Relaxed point defects in Sr5Ga6O14 (P21/c)

Each is one defect in a periodic cell, named by the atoms that it adds and removes. Nearby atoms may have rearranged, and its site needn't be the most stable one. Unless it was free, the lattice is the bulk crystal's, which may come from another functional.

V in place of one Ga atom (Ga23O56Sr20V, charge +2), loosely relaxed in r2SCAN:
100
Lattice="8.1561 -8.1903 -0.0255 -8.1561 -8.1903 0.0255 -7.7474 0 -10.8604" pbc="T T T"
Sr -4.401 -10.257 -10.854
Sr -9.081 -11.551 -10.503
Sr -9.069 -3.324 -10.537
O -8.63 -14.104 -9.848
O -8.641 -5.898 -9.84
O -3.025 -11.864 -9.55
O -11.191 -11.755 -9.501
O -3.077 -8.275 -9.436
O -5.041 -6.044 -9.376
O -5.041 -14.278 -9.313
O -11.312 -8.214 -9.296
O -5.926 -8.866 -9.236
O -6.486 -11.648 -9.124
O -0.447 -9.664 -9.097
O -8.641 -9.643 -9.108
O -14.065 -8.798 -9.111
O -6.416 -3.428 -9.106
V -12.838 -7.67 -8.627
Ga -4.655 -7.701 -8.572
Ga -6.978 -10.038 -8.265
Ga -1.88 -8.876 -8.182
Ga -7.025 -1.935 -8.204
Ga -5.689 -12.916 -8.065
Ga -9.981 -8.921 -8.103
Ga -0.554 -5.965 -8.061
Ga -5.634 -4.816 -8.11
Ga -8.699 -5.955 -8.025
Ga -2.842 -11.797 -7.753
Ga -2.884 -3.597 -7.73
O -7.042 -13.793 -7.198
O -1.036 -7.551 -7.185
O -7.049 -5.586 -7.195
O -9.292 -7.516 -7.147
O -1.579 -4.739 -7.103
O -4.573 -15.795 -6.986
O -2.487 -10.139 -6.955
O -9.724 -4.746 -7.047
O -4.408 -12.404 -6.882
O -10.712 -10.106 -6.902
O -4.434 -4.202 -6.861
O -4.499 -7.725 -6.774
O -7.072 -9.991 -6.456
O 1.178 -9.957 -6.443
Sr -6.593 -7.441 -5.742
Sr 1.434 -7.435 -5.719
Sr -3.122 -6.162 -5.469
Sr -3.061 -14.291 -5.41
Sr -4.632 -10.224 -5.391
Sr -7.941 -4.122 -5.387
Sr 0.191 -4.086 -5.442
Sr -4.633 -2.144 -5.286
Sr -1.174 -8.958 -5.098
Sr -9.24 -8.906 -5.028
O -8.838 -6.364 -4.398
O -0.68 -6.404 -4.441
O -3.261 -8.68 -4.077
O -3.253 -0.438 -4.148
O -3.305 -12.217 -3.961
O 2.903 -6.243 -3.98
O -3.331 -4.018 -3.967
O -5.24 -6.273 -3.897
O 1.978 -11.658 -3.759
O -6.162 -11.615 -3.781
O -0.695 -10.795 -3.674
O 1.501 -8.847 -3.692
O -0.704 -2.622 -3.669
O -6.698 -8.832 -3.646
Ga -4.897 -12.779 -3.123
Ga -4.888 -4.622 -3.095
Ga -7.213 -10.426 -2.804
Ga 0.946 -10.413 -2.83
Ga -2.083 -11.586 -2.739
Ga 2.311 -7.484 -2.714
Ga -2.106 -3.398 -2.745
Ga -0.732 -14.496 -2.61
Ga -5.847 -7.513 -2.643
Ga -0.752 -6.33 -2.627
Ga 5.07 -8.668 -2.365
Ga -3.076 -8.698 -2.283
O 0.902 -6.696 -1.805
O -1.806 -15.703 -1.685
O -1.231 -12.912 -1.744
O -1.78 -7.546 -1.651
O -7.253 -6.716 -1.728
O -1.317 -4.761 -1.747
O -2.701 -10.357 -1.48
O 3.52 -8.09 -1.474
O -2.694 -2.126 -1.514
O -4.635 -8.119 -1.386
O -4.735 -4.565 -1.296
O 3.396 -4.551 -1.342
O 0.895 -10.472 -1.015
O 0.867 -2.301 -1.01
Sr 1.262 -12.964 -0.413
Sr 1.278 -4.886 -0.32
Sr -4.849 -10.406 -0.086
Sr 8.06 -8.197 -0.084
Sr -3.23 -6.056 -0.138
Sr 4.816 -6.137 -0.073
Sr 0.056 -8.214 -0.046

V in place of one Ga atom (Ga23O56Sr20V, atomic moments summing to 1.9 μB), loosely relaxed in r2SCAN:
100
Lattice="8.1561 -8.1903 -0.0255 -8.1561 -8.1903 0.0255 -7.7474 0 -10.8604" pbc="T T T"
Sr -12.581 -10.265 -10.814
Sr -4.413 -10.276 -10.826
Sr -15.887 -8.189 -10.831
Sr -9.059 -11.545 -10.521
Sr -9.047 -3.37 -10.509
O -8.638 -14.091 -9.839
O -8.645 -5.911 -9.84
O -11.174 -11.82 -9.516
O -3.01 -11.824 -9.536
O -5.054 -14.237 -9.365
O -11.261 -8.282 -9.4
O -3.096 -8.275 -9.415
O -5.054 -6.05 -9.379
O -5.944 -8.87 -9.221
O -5.945 -0.678 -9.221
O -6.487 -11.655 -9.101
O -8.642 -9.673 -9.095
O -0.483 -9.683 -9.121
O -6.483 -3.469 -9.123
Ga -4.674 -7.703 -8.567
Ga -12.831 -7.705 -8.539
Ga -6.998 -10.064 -8.252
Ga -6.993 -1.883 -8.26
Ga -10.044 -8.897 -8.166
Ga -1.878 -8.898 -8.189
Ga -5.652 -12.993 -8.11
Ga -5.652 -4.806 -8.126
Ga -8.7 -5.97 -8.025
Ga -0.542 -5.969 -8.05
Ga -2.858 -11.792 -7.736
Ga -2.866 -3.608 -7.74
O -7.054 -13.77 -7.182
O -9.228 -7.552 -7.168
O -1.045 -7.561 -7.198
O -7.051 -5.586 -7.192
O -9.736 -4.759 -7.059
O -1.594 -4.771 -7.085
O -4.433 -12.37 -6.883
O -10.644 -10.141 -6.91
O -2.49 -10.135 -6.934
O -4.442 -4.181 -6.889
O -4.519 -15.918 -6.765
O -4.528 -7.715 -6.766
O 1.111 -10.011 -6.472
O -7.064 -9.989 -6.439
Sr -6.646 -7.457 -5.764
Sr 1.51 -7.458 -5.798
Sr -3.126 -14.333 -5.482
Sr -3.131 -6.16 -5.465
Sr -4.628 -10.207 -5.408
Sr -7.941 -4.096 -5.419
Sr 0.199 -4.096 -5.441
Sr -4.624 -2.032 -5.404
Sr -9.299 -8.913 -5.065
Sr -1.116 -8.93 -5.097
O -8.859 -6.384 -4.394
O -0.719 -6.38 -4.432
O -3.234 -8.658 -4.092
O -3.269 -0.46 -4.058
O -3.312 -12.177 -3.997
O 2.893 -6.188 -4.027
O -3.306 -4.011 -3.976
O -5.27 -6.229 -3.932
O -6.164 -11.586 -3.789
O 2.008 -11.596 -3.804
O -0.704 -10.813 -3.681
O -6.697 -8.808 -3.664
O 1.402 -8.817 -3.696
O -0.703 -2.594 -3.676
Ga -4.89 -12.749 -3.151
Ga -4.885 -4.577 -3.121
Ga -7.211 -10.395 -2.814
Ga 0.936 -10.414 -2.838
Ga -2.104 -11.585 -2.747
Ga -5.857 -7.474 -2.673
V 2.371 -7.483 -2.72
Ga -2.082 -3.409 -2.743
Ga -0.748 -14.507 -2.605
Ga -0.753 -6.335 -2.616
Ga -3.079 -8.685 -2.292
Ga 5.119 -8.711 -2.287
O -1.274 -12.924 -1.752
O 0.895 -6.713 -1.785
O -1.237 -4.737 -1.755
O -7.256 -6.693 -1.742
O -1.773 -15.721 -1.632
O -1.803 -7.525 -1.636
O -2.705 -10.344 -1.491
O -2.672 -2.178 -1.472
O -4.649 -8.101 -1.436
O 3.559 -8.134 -1.407
O 3.427 -4.598 -1.375
O -4.725 -4.57 -1.321
O 0.892 -10.489 -1.021
O 0.902 -2.287 -1.026
Sr 1.312 -4.845 -0.363
Sr 1.315 -13.022 -0.338
Sr 0.014 -8.191 -0.007
Sr -3.328 -6.128 -0.018
Sr 4.838 -6.123 -0.041

V in place of one Ga atom (Ga23O56Sr20V, charge +1, atomic moments summing to 0.9 μB), loosely relaxed in r2SCAN:
100
Lattice="8.1561 -8.1903 -0.0255 -8.1561 -8.1903 0.0255 -7.7474 0 -10.8604" pbc="T T T"
Sr -4.41 -10.254 -10.848
Sr -9.067 -11.556 -10.499
Sr -9.071 -3.346 -10.535
O -8.647 -14.108 -9.84
O -8.641 -5.897 -9.838
O -11.183 -11.793 -9.501
O -3.022 -11.829 -9.544
O -5.067 -14.22 -9.369
O -11.277 -8.257 -9.35
O -3.089 -8.279 -9.427
O -5.046 -6.049 -9.372
O -5.941 -8.867 -9.223
O -5.94 -0.654 -9.231
O -6.51 -11.651 -9.105
O -8.647 -9.664 -9.09
O -0.468 -9.676 -9.11
O -6.429 -3.444 -9.11
V -12.863 -7.685 -8.608
Ga -4.666 -7.706 -8.566
Ga -6.993 -10.05 -8.25
Ga -1.881 -8.889 -8.184
Ga -7.008 -1.905 -8.244
Ga -5.678 -12.96 -8.095
Ga -10.026 -8.911 -8.135
Ga -0.551 -5.969 -8.05
Ga -5.639 -4.814 -8.111
Ga -8.703 -5.965 -8.024
Ga -2.859 -11.792 -7.745
Ga -2.877 -3.602 -7.728
O -7.05 -13.796 -7.186
O -1.045 -7.558 -7.189
O -9.255 -7.539 -7.158
O -7.054 -5.582 -7.191
O -9.735 -4.75 -7.055
O -1.583 -4.751 -7.088
O -4.504 -15.707 -6.925
O -4.434 -12.37 -6.887
O -10.699 -10.119 -6.899
O -2.479 -10.139 -6.939
O -4.434 -4.206 -6.863
O -4.51 -7.722 -6.767
O 1.179 -9.961 -6.468
O -7.065 -9.987 -6.438
Sr -6.616 -7.444 -5.749
Sr 1.51 -7.448 -5.749
Sr -3.119 -6.165 -5.465
Sr -3.071 -14.293 -5.432
Sr -4.626 -10.218 -5.396
Sr -7.949 -4.098 -5.411
Sr 0.207 -4.096 -5.442
Sr -4.625 -2.13 -5.31
Sr -9.253 -8.919 -5.056
Sr -1.136 -8.933 -5.097
O -8.835 -6.361 -4.401
O -0.677 -6.404 -4.429
O -3.237 -8.676 -4.083
O -3.249 -0.452 -4.136
O -3.304 -12.203 -3.963
O 2.903 -6.24 -3.96
O -3.33 -4.015 -3.971
O -5.243 -6.27 -3.908
O 1.982 -11.654 -3.774
O -6.156 -11.609 -3.78
O -0.689 -10.789 -3.675
O -6.711 -8.827 -3.651
O 1.508 -8.847 -3.693
O -0.703 -2.622 -3.677
Ga -4.889 -12.772 -3.119
Ga -4.888 -4.619 -3.1
Ga -7.214 -10.423 -2.808
Ga 0.954 -10.417 -2.829
Ga -2.081 -11.577 -2.739
Ga -5.855 -7.508 -2.654
Ga 2.305 -7.485 -2.702
Ga -2.105 -3.397 -2.747
Ga -0.734 -14.493 -2.612
Ga -0.756 -6.328 -2.614
Ga 5.074 -8.667 -2.356
Ga -3.074 -8.692 -2.285
O 0.895 -6.71 -1.787
O -1.297 -4.749 -1.753
O -1.804 -15.699 -1.679
O -1.238 -12.91 -1.748
O -7.254 -6.707 -1.734
O -1.794 -7.533 -1.64
O -2.692 -10.348 -1.479
O 3.522 -8.091 -1.467
O -2.695 -2.128 -1.513
O -4.644 -8.126 -1.411
O -4.726 -4.564 -1.304
O 3.407 -4.552 -1.342
O 0.901 -10.472 -1.015
O 0.871 -2.305 -1.017
Sr 1.293 -12.996 -0.368
Sr 1.29 -4.87 -0.326
Sr 8.091 -8.198 -0.07
Sr -3.291 -6.097 -0.053
Sr 4.819 -6.129 -0.057
Sr -4.839 -10.352 -0.028
Sr 0.018 -8.209 -0.017

Lu in place of one Sr atom (Ga24LuO56Sr19, charge -1), loosely relaxed in r2SCAN:
100
Lattice="8.1561 -8.1903 -0.0255 -8.1561 -8.1903 0.0255 -7.7474 0 -10.8604" pbc="T T T"
Sr -12.551 -10.274 -10.769
Sr -9.08 -3.389 -10.555
Sr -9.029 -11.523 -10.497
O -8.698 -14.104 -9.85
O -8.622 -5.862 -9.816
O -3.035 -11.78 -9.538
O -5.009 -14.225 -9.397
O -11.083 -11.776 -9.428
O -3.013 -8.23 -9.396
O -5.073 -6.079 -9.374
O -11.236 -8.249 -9.347
O -6.006 -0.637 -9.291
O -5.836 -8.945 -9.214
O -6.591 -11.725 -9.079
O -0.49 -9.766 -9.111
O -8.562 -9.625 -9.112
O -6.38 -3.464 -9.112
Ga -12.86 -7.712 -8.61
Ga -4.62 -7.719 -8.56
Ga -6.969 -1.898 -8.31
Ga -6.947 -10.083 -8.23
Ga -9.973 -8.887 -8.171
Ga -1.845 -8.94 -8.163
Ga -5.668 -13.03 -8.133
Ga -0.555 -5.992 -8.068
Ga -5.605 -4.819 -8.096
Ga -8.685 -5.956 -8
Ga -2.886 -11.805 -7.737
Ga -2.763 -3.604 -7.667
O -6.999 -14.021 -7.273
O -9.115 -7.578 -7.169
O -0.868 -7.648 -7.201
O -7.041 -5.528 -7.148
O -9.802 -4.806 -7.038
O -1.497 -4.791 -7.012
O -4.475 -12.383 -6.897
O -2.502 -10.151 -6.908
O -10.603 -10.103 -6.898
O -4.375 -4.188 -6.873
O -4.726 -16.019 -6.81
O -4.462 -7.605 -6.77
O 1.153 -9.928 -6.519
O -6.944 -9.993 -6.422
Lu 1.459 -7.673 -6.078
Sr -6.59 -7.463 -5.753
Sr -3.335 -14.374 -5.381
Sr 0.117 -12.31 -5.377
Sr -3.172 -6.049 -5.41
Sr -4.602 -2.03 -5.393
Sr -4.651 -10.366 -5.231
Sr 0.52 -4.459 -5.235
Sr -9.17 -8.996 -5.084
Sr -1.245 -8.855 -5.038
O 2.215 -6.28 -4.759
O -8.808 -6.385 -4.397
O -0.916 -6.422 -4.396
O -3.178 -0.394 -4.188
O -3.333 -8.69 -4.006
O -3.361 -3.932 -3.974
O -3.261 -12.201 -3.888
O 1.49 -8.699 -3.917
O -5.282 -6.215 -3.87
O 1.99 -11.559 -3.83
O -0.671 -10.694 -3.671
O -0.604 -2.74 -3.724
O -6.664 -8.871 -3.637
O -6.021 -11.71 -3.541
Ga -4.919 -4.531 -3.103
Ga 2.378 -7.124 -2.992
Ga 1.022 -10.229 -2.922
Ga -4.732 -12.978 -2.822
Ga -7.159 -10.479 -2.77
Ga -2.071 -3.369 -2.785
Ga -2.027 -11.529 -2.71
Ga -0.766 -14.5 -2.616
Ga -5.861 -7.509 -2.643
Ga -0.811 -6.336 -2.587
Ga 5.001 -8.614 -2.393
Ga -3.077 -8.684 -2.216
O 0.879 -6.65 -1.881
O -1.144 -12.872 -1.756
O -1.388 -4.756 -1.75
O -1.884 -15.645 -1.664
O 3.349 -8.229 -1.651
O -7.288 -6.755 -1.722
O -1.783 -7.549 -1.563
O -2.645 -2.079 -1.565
O -2.611 -10.308 -1.425
O -4.648 -8.08 -1.378
O -4.744 -4.524 -1.305
O 0.949 -10.409 -1.1
O -4.645 -12.434 -1.033
O 0.786 -2.291 -0.988
Sr 1.274 -13.012 -0.392
Sr 1.328 -4.815 -0.377
Sr 3.348 -10.253 -0.097
Sr 0.181 -8.188 -0.066
Sr 8.034 -8.24 -0.072
Sr -3.301 -6.111 -0.017
Sr 4.813 -6.07 -0.042

Lu in place of one Sr atom (Ga24LuO56Sr19, charge +1), loosely relaxed in r2SCAN:
100
Lattice="8.1561 -8.1903 -0.0255 -8.1561 -8.1903 0.0255 -7.7474 0 -10.8604" pbc="T T T"
Sr -12.564 -10.192 -10.808
Sr -9.072 -11.59 -10.47
Sr -9.029 -3.365 -10.493
O -8.658 -14.147 -9.803
O -8.646 -5.901 -9.827
O -3.022 -11.82 -9.557
O -11.213 -11.818 -9.515
O -3.17 -8.311 -9.463
O -5.08 -14.211 -9.351
O -11.308 -8.23 -9.342
O -5.116 -6.059 -9.348
O -5.952 -8.957 -9.224
O -14.104 -8.842 -9.236
O -8.677 -9.649 -9.098
O -0.511 -9.636 -9.087
O -6.714 -11.77 -8.981
O -6.542 -3.417 -8.992
Ga -4.729 -7.734 -8.575
Ga -12.892 -7.67 -8.521
Ga -7.05 -10.084 -8.234
Ga -10.063 -8.874 -8.159
Ga -1.969 -8.899 -8.204
Ga -7.011 -1.767 -8.228
Ga -5.737 -13.055 -8.06
Ga -5.684 -4.803 -8.081
Ga -8.725 -5.956 -8.015
Ga -0.584 -6.01 -8.016
Ga -2.917 -11.82 -7.753
Ga -2.868 -3.601 -7.739
O -1.304 -7.505 -7.174
O -7.045 -14.033 -7.085
O -1.624 -12.95 -7.069
O -9.283 -7.527 -7.14
O -7.087 -5.578 -7.147
O -1.521 -4.69 -7.087
O -2.534 -10.163 -6.955
O -4.502 -12.378 -6.883
O -10.705 -10.111 -6.922
O -4.426 -4.211 -6.872
O -4.557 -7.74 -6.777
O -4.719 -15.822 -6.707
O 1.144 -9.55 -6.461
O -7.092 -9.981 -6.421
Sr -6.641 -7.455 -5.733
Lu 1.61 -7.441 -5.678
Sr -3.069 -14.386 -5.476
Sr -3.117 -6.185 -5.513
Sr 0.134 -12.389 -5.351
Sr -7.882 -12.298 -5.423
Sr -4.638 -10.189 -5.425
Sr -4.601 -2.054 -5.382
Sr -1.134 -8.946 -5.16
Sr -9.218 -8.963 -5.087
O -0.445 -6.477 -4.474
O -8.825 -6.384 -4.377
O -3.232 -8.631 -4.122
O 2.815 -6.265 -4.086
O -3.198 -0.45 -4.136
O -3.246 -12.27 -3.986
O -3.283 -4.022 -3.986
O -5.269 -6.229 -3.937
O -6.098 -11.598 -3.797
O 2.012 -11.596 -3.847
O 1.552 -8.782 -3.787
O -0.678 -10.765 -3.675
O -0.645 -2.644 -3.684
O -6.677 -8.821 -3.639
Ga -4.859 -12.803 -3.184
Ga -4.873 -4.576 -3.14
Ga 0.988 -10.372 -2.879
Ga -7.163 -10.426 -2.805
Ga -2.053 -3.418 -2.755
Ga -2.068 -11.584 -2.737
Ga -5.838 -7.472 -2.664
Ga 2.337 -7.465 -2.7
Ga -0.722 -14.502 -2.585
Ga -0.669 -6.347 -2.649
Ga 5.136 -8.686 -2.362
Ga -3.045 -8.678 -2.325
O 0.95 -6.712 -1.758
O -1.215 -4.767 -1.788
O -1.195 -12.896 -1.745
O -1.736 -7.541 -1.698
O -7.232 -6.689 -1.721
O -1.784 -15.699 -1.646
O -2.715 -10.345 -1.509
O 3.559 -8.115 -1.514
O -2.634 -2.145 -1.519
O -4.595 -8.069 -1.444
O 3.432 -4.731 -1.42
O -4.716 -4.545 -1.339
O 0.959 -10.425 -1.064
O 0.945 -2.315 -1.015
Sr 1.324 -12.983 -0.34
Sr 1.344 -4.817 -0.324
Sr 3.376 -10.242 -0.043
Sr 0.021 -8.193 -0.001
Sr 8.144 -8.188 -0.035
Sr 4.83 -6.171 -0.03
Sr -3.31 -6.122 -0.036

Si in place of one Ga atom (Ga23O56SiSr20, charge +1), loosely relaxed in r2SCAN:
100
Lattice="8.1561 -8.1903 -0.0255 -8.1561 -8.1903 0.0255 -7.7474 0 -10.8604" pbc="T T T"
Sr -4.407 -10.261 -10.849
Sr -9.08 -11.544 -10.517
Sr -9.06 -3.323 -10.526
O -8.639 -14.095 -9.841
O -8.638 -5.893 -9.845
O -3.022 -11.854 -9.553
O -11.184 -11.779 -9.504
O -3.091 -8.29 -9.427
O -5.054 -6.056 -9.374
O -5.039 -14.388 -9.277
O -11.434 -8.193 -9.255
O -5.945 -8.889 -9.219
O -6.485 -11.687 -9.103
O -8.686 -9.641 -9.096
O -0.42 -9.647 -9.109
O -14.012 -8.732 -9.083
O -6.39 -3.397 -9.117
Si -12.856 -7.678 -8.563
Ga -4.671 -7.716 -8.568
Ga -7.014 -10.075 -8.263
Ga -1.864 -8.889 -8.194
Ga -6.951 -1.854 -8.231
Ga -5.662 -13.015 -8.091
Ga -10.079 -8.883 -8.139
Ga -0.555 -5.961 -8.05
Ga -5.636 -4.799 -8.124
Ga -8.704 -5.957 -8.031
Ga -2.857 -11.798 -7.751
Ga -2.878 -3.596 -7.73
O -7.062 -13.784 -7.179
O -9.277 -7.527 -7.169
O -1.055 -7.549 -7.191
O -7.052 -5.569 -7.207
O -9.735 -4.751 -7.058
O -1.589 -4.746 -7.089
O -4.58 -15.782 -6.992
O -2.475 -10.142 -6.957
O -4.426 -12.391 -6.895
O -10.701 -10.114 -6.904
O -4.434 -4.202 -6.868
O -4.519 -7.73 -6.769
O -7.083 -9.998 -6.451
O 1.16 -9.975 -6.452
Sr 1.514 -7.459 -5.777
Sr -6.624 -7.438 -5.759
Sr -3.104 -14.336 -5.481
Sr -3.122 -6.169 -5.469
Sr 0.2 -12.292 -5.434
Sr -4.627 -10.22 -5.404
Sr 0.202 -4.105 -5.43
Sr -4.63 -2.112 -5.331
Sr -9.254 -8.926 -5.068
Sr -1.129 -8.934 -5.099
O -8.845 -6.379 -4.409
O -0.693 -6.399 -4.42
O -3.234 -8.676 -4.087
O -3.245 -0.455 -4.132
O -3.304 -12.216 -3.982
O 2.901 -6.246 -3.976
O -3.322 -4.016 -3.966
O -5.243 -6.262 -3.918
O -6.156 -11.614 -3.774
O 1.987 -11.644 -3.774
O -0.696 -10.794 -3.671
O -6.687 -8.829 -3.665
O 1.487 -8.84 -3.691
O -0.698 -2.611 -3.667
Ga -4.883 -12.782 -3.129
Ga -4.886 -4.614 -3.103
Ga -7.204 -10.413 -2.808
Ga 0.949 -10.415 -2.829
Ga -2.094 -11.588 -2.748
Ga -5.847 -7.503 -2.665
Ga 2.307 -7.485 -2.711
Ga -2.096 -3.397 -2.743
Ga -0.741 -14.505 -2.621
Ga -0.753 -6.326 -2.606
Ga 5.085 -8.673 -2.351
Ga -3.068 -8.691 -2.289
O -1.252 -12.922 -1.753
O -7.249 -6.7 -1.75
O 0.904 -6.701 -1.785
O -1.783 -15.719 -1.663
O -1.28 -4.74 -1.742
O -1.79 -7.534 -1.627
O -2.704 -10.352 -1.487
O 3.523 -8.095 -1.475
O -2.703 -2.139 -1.507
O -4.637 -8.115 -1.415
O -4.735 -4.584 -1.302
O 3.417 -4.563 -1.35
O 0.898 -10.482 -1.013
O 0.896 -2.275 -1.013
Sr 1.281 -12.996 -0.376
Sr 1.303 -4.851 -0.338
Sr -3.289 -6.099 -0.051
Sr 4.823 -6.14 -0.066
Sr -0.008 -16.358 -0.02
Sr -4.839 -10.318 -0.003
Sr 0.044 -8.197 -0.013

Si in place of one Ga atom (Ga23O56SiSr20, charge -1), loosely relaxed in r2SCAN:
100
Lattice="8.1561 -8.1903 -0.0255 -8.1561 -8.1903 0.0255 -7.7474 0 -10.8604" pbc="T T T"
Sr -2.881 -6.096 -10.871
Sr -4.451 -10.295 -10.791
Sr -12.553 -10.238 -10.839
Sr -15.801 -8.136 -10.804
Sr -11.114 -6.266 -10.849
Sr -9.322 -11.165 -10.655
Sr -7.955 -8.154 -10.686
Sr -9.065 -3.306 -10.534
O -10.361 -8.837 -10.338
O -8.667 -5.789 -9.862
O -8.579 -14.109 -9.828
O -2.973 -11.78 -9.493
O -3.1 -3.749 -9.547
O -3.09 -8.29 -9.416
O -5.065 -6.065 -9.389
O -5.983 -8.871 -9.197
O -4.875 -14.499 -9.1
O -6.174 -11.684 -9.107
O -0.389 -9.618 -9.103
O -6.413 -3.412 -9.106
O -13.897 -8.787 -8.967
O -8.628 -9.934 -8.8
Ga -4.687 -7.718 -8.579
Ga -10.327 -8.817 -8.448
Si -12.685 -7.793 -8.312
Ga -6.927 -10.173 -8.216
Ga -1.846 -8.872 -8.193
Ga -6.929 -1.862 -8.201
Ga -5.545 -13.075 -8.061
Ga -5.612 -4.806 -8.132
Ga -8.71 -5.939 -8.045
Ga -0.537 -5.91 -8.043
Ga -2.865 -3.583 -7.755
Ga -2.817 -11.786 -7.697
O -9.275 -7.565 -7.362
O -7.043 -13.714 -7.181
O -1.028 -7.527 -7.191
O -7.035 -5.598 -7.227
O -1.594 -4.738 -7.058
O -10.815 -10.087 -6.994
O -9.681 -4.728 -7.006
O -2.46 -10.108 -6.931
O -4.436 -4.203 -6.859
O -4.355 -12.423 -6.821
O -4.499 -7.688 -6.781
O -4.72 -15.838 -6.728
O -6.905 -10.054 -6.384
O 1.113 -10.017 -6.42
Sr -6.619 -7.496 -5.805
Sr 1.377 -7.411 -5.723
Sr -3.126 -14.371 -5.467
Sr -7.912 -12.256 -5.406
Sr -4.603 -10.239 -5.356
Sr -3.141 -6.13 -5.45
Sr -7.844 -4.149 -5.391
Sr -4.641 -2.034 -5.362
Sr -9.321 -8.993 -5.335
Sr -1.162 -8.937 -5.093
O -8.868 -6.411 -4.418
O -0.651 -6.34 -4.441
O -3.259 -8.57 -4.131
O -3.178 -0.467 -4.121
O -3.345 -12.303 -4.043
O 2.835 -6.265 -3.926
O -5.313 -6.168 -3.944
O -3.314 -4.029 -3.907
O -6.161 -11.603 -3.729
O 2.019 -11.568 -3.713
O -0.704 -10.838 -3.721
O -6.652 -8.795 -3.685
O 1.412 -8.81 -3.665
O -0.694 -2.521 -3.72
Ga -4.905 -12.804 -3.112
Ga -4.89 -4.571 -3.028
Ga -2.122 -11.651 -2.85
Ga -7.21 -10.352 -2.819
Ga 0.901 -10.384 -2.813
Ga -2.041 -3.362 -2.764
Ga -5.883 -7.427 -2.696
Ga -0.776 -14.54 -2.626
Ga 2.272 -7.506 -2.641
Ga -0.703 -6.293 -2.624
Ga 5.111 -8.692 -2.337
Ga -3.116 -8.638 -2.314
O -1.304 -12.928 -1.773
O -2.914 -10.404 -1.754
O -7.277 -6.651 -1.753
O -1.106 -4.652 -1.802
O -1.837 -7.442 -1.747
O 0.868 -6.768 -1.691
O -1.764 -15.747 -1.609
O -4.689 -8.05 -1.453
O 3.534 -8.147 -1.477
O -2.711 -2.17 -1.504
O 3.415 -4.628 -1.344
O -4.828 -4.624 -1.221
O 0.758 -10.451 -1.004
O 0.91 -2.195 -1.022
Sr 1.078 -12.899 -0.353
Sr 1.302 -4.848 -0.332

Mn in place of one Ga atom (Ga23MnO56Sr20, charge +4, atomic moments summing to 1.8 μB), loosely relaxed in r2SCAN:
100
Lattice="8.1561 -8.1903 -0.0255 -8.1561 -8.1903 0.0255 -7.7474 0 -10.8604" pbc="T T T"
Sr -12.489 -10.261 -10.815
Sr -10.955 -6.224 -10.807
Sr -7.609 -16.039 -10.674
Sr -4.384 -9.988 -10.725
Sr -8.858 -11.707 -10.524
Sr -9.061 -3.289 -10.494
O -8.625 -5.987 -9.867
O -8.735 -14.073 -9.759
O -3.097 -11.887 -9.668
O -11.096 -11.802 -9.46
O -5.15 -14.292 -9.361
O -11.244 -8.291 -9.358
O -3.155 -8.226 -9.41
O -4.975 -5.951 -9.318
O -0.48 -9.548 -9.198
O -6.047 -8.767 -9.178
O -6.621 -3.464 -9.165
O -5.883 -0.75 -9.221
O -6.452 -11.629 -9.136
O -8.675 -9.795 -9.073
Ga -12.83 -7.731 -8.512
Ga -4.718 -7.64 -8.536
Ga -7.042 -1.856 -8.274
Ga -7.011 -10.072 -8.225
Ga -1.905 -8.869 -8.219
Ga -5.732 -13.006 -8.103
Ga -10.014 -8.927 -8.15
Ga -8.695 -6.022 -8.052
Ga -5.726 -4.729 -8.113
Ga -0.624 -5.953 -7.978
Ga -2.902 -11.858 -7.855
Ga -2.916 -3.587 -7.646
O -9.168 -7.604 -7.159
O -1.132 -7.552 -7.155
O -7.065 -5.611 -7.206
O -7.144 -13.691 -7.127
O -9.778 -4.808 -7.149
O -2.49 -10.198 -7.05
O -1.695 -4.789 -7.011
O -4.442 -12.416 -6.93
O -10.665 -10.119 -6.868
O -4.542 -4.06 -6.9
O -4.548 -7.809 -6.751
O -4.547 -15.884 -6.731
O 1.023 -9.974 -6.487
O -7.079 -10.042 -6.395
Sr -6.694 -7.498 -5.82
Sr 1.461 -7.379 -5.744
Sr -3.144 -14.261 -5.477
Sr -4.556 -10.228 -5.545
Sr -3.081 -6.321 -5.502
Sr -8.003 -4.117 -5.472
Sr -0.013 -4.093 -5.378
Sr -4.714 -1.957 -5.412
Sr -1.079 -9.028 -5.152
Sr -9.347 -8.886 -5.057
O -8.829 -6.421 -4.379
O -0.656 -6.426 -4.425
O -3.218 -8.711 -4.121
O -3.231 -4.026 -4.14
O -3.273 -0.418 -4.055
O -3.395 -12.081 -3.964
O -5.28 -6.369 -4.044
O 2.863 -6.152 -3.9
O -6.178 -3.482 -3.852
O 1.586 -8.866 -3.711
O -6.237 -11.485 -3.641
O -0.664 -10.84 -3.643
O -6.764 -8.827 -3.509
Ga -4.882 -4.666 -3.465
O -0.578 -2.458 -3.46
Ga -4.848 -12.754 -3.041
Ga 1.005 -10.437 -2.871
Mn -7.221 -10.337 -2.87
Ga -2.106 -11.552 -2.73
Ga 2.342 -7.505 -2.692
Ga -0.732 -14.498 -2.584
Ga -5.817 -7.373 -2.595
Ga -0.72 -6.331 -2.613
Ga -2.642 -3.745 -2.397
Ga -3.059 -8.686 -2.323
Ga 5.174 -8.687 -2.287
O -1.511 -13.013 -1.759
O 0.891 -6.819 -1.765
O -1.171 -4.691 -1.777
O -1.84 -7.473 -1.675
O -7.165 -6.468 -1.732
O -4.254 -4.661 -1.702
O -1.589 -15.852 -1.625
O 3.626 -7.977 -1.461
O -2.782 -2.172 -1.456
O -2.606 -10.291 -1.45
O -4.647 -8.134 -1.443
O 3.331 -4.429 -1.278
O 1.04 -2.295 -1.257
O 1.039 -10.541 -1.054
Sr 1.851 -12.842 -0.408
Sr 1.245 -5.018 -0.256
Sr -0.121 -8.348 -0.072
Sr 4.865 -6.135 -0.082
